Relaxed structures from a DFT study of atomic H adsorbed on Ru(0001) precovered with 5.0 H per nm²

They can include metastable forms and reference structures, such as a clean host or a free molecule. Learned potentials proposed many of the starting structures, and made any amorphous part.

A slab (H9Ru100), relaxed in rev-vdW-DF2 with the first 50 atoms held:
109
Lattice="13.5531 0 0 -6.7765 11.7373 0 0 0 20" pbc="T T F"
Ru 0 1.565 6
Ru 2.711 1.565 6
Ru 5.421 1.565 6
Ru 8.132 1.565 6
Ru 10.842 1.565 6
Ru -1.355 3.912 6
Ru 1.355 3.912 6
Ru 4.066 3.912 6
Ru 6.777 3.912 6
Ru 9.487 3.912 6
Ru -2.711 6.26 6
Ru 0 6.26 6
Ru 2.711 6.26 6
Ru 5.421 6.26 6
Ru 8.132 6.26 6
Ru -4.066 8.607 6
Ru -1.355 8.607 6
Ru 1.355 8.607 6
Ru 4.066 8.607 6
Ru 6.776 8.607 6
Ru -5.421 10.955 6
Ru -2.711 10.955 6
Ru 0 10.955 6
Ru 2.711 10.955 6
Ru 5.421 10.955 6
Ru 1.355 0.782 8.138
Ru 4.066 0.782 8.138
Ru 6.777 0.782 8.138
Ru 9.487 0.782 8.138
Ru 12.198 0.782 8.138
Ru 0 3.13 8.138
Ru 2.711 3.13 8.138
Ru 5.421 3.13 8.138
Ru 8.132 3.13 8.138
Ru 10.843 3.13 8.138
Ru -1.355 5.477 8.138
Ru 1.355 5.477 8.138
Ru 4.066 5.477 8.138
Ru 6.777 5.477 8.138
Ru 9.487 5.477 8.138
Ru -2.711 7.825 8.138
Ru 0 7.825 8.138
Ru 2.711 7.825 8.138
Ru 5.421 7.825 8.138
Ru 8.132 7.825 8.138
Ru -4.066 10.172 8.138
Ru -1.355 10.172 8.138
Ru 1.355 10.172 8.138
Ru 4.066 10.172 8.138
Ru 6.777 10.172 8.138
Ru -0.004 1.564 10.262
Ru 2.712 1.562 10.274
Ru 5.42 1.564 10.252
Ru 8.129 1.559 10.272
Ru 10.849 1.565 10.263
Ru -1.354 3.913 10.286
Ru 1.358 3.913 10.267
Ru 4.067 3.914 10.275
Ru 6.777 3.911 10.28
Ru 9.485 3.913 10.275
Ru -2.707 6.255 10.255
Ru 0.004 6.259 10.269
Ru 2.711 6.265 10.253
Ru 5.416 6.255 10.264
Ru 8.131 6.264 10.261
Ru -4.065 8.602 10.269
Ru -1.356 8.608 10.274
Ru 1.358 8.602 10.264
Ru 4.065 8.607 10.277
Ru 6.779 8.607 10.275
Ru 5.423 10.949 10.264
Ru -5.418 10.96 10.263
Ru -2.707 10.955 10.278
Ru 0.005 10.957 10.271
Ru 2.708 10.958 10.271
Ru 1.353 0.793 12.349
Ru 12.2 0.767 12.346
Ru 2.717 3.124 12.336
Ru 1.373 5.483 12.346
Ru 4.043 5.482 12.348
Ru -2.707 7.819 12.35
Ru 0.006 7.834 12.333
Ru 2.703 7.821 12.331
Ru 8.13 7.827 12.336
Ru 4.062 10.175 12.349
Ru 6.788 10.171 12.35
Ru 4.076 0.804 12.352
Ru 6.758 0.793 12.351
Ru 9.49 0.792 12.351
Ru 0.038 3.109 12.375
Ru 5.407 3.109 12.353
Ru 8.136 3.104 12.357
Ru 10.823 3.102 12.378
Ru -1.346 5.513 12.375
Ru 6.779 5.493 12.371
Ru 9.486 5.494 12.368
Ru 5.427 7.82 12.35
Ru 1.361 10.149 12.35
Ru -4.078 10.158 12.372
Ru -1.331 10.163 12.353
H 2.689 0.004 13.416
H 12.204 2.304 13.424
H -2.72 4.73 13.41
H 0.039 4.715 13.415
H 5.398 4.714 13.41
H 8.131 4.719 13.42
H -2.71 9.366 13.423
H 5.42 9.391 13.424
H 1.353 11.73 13.411
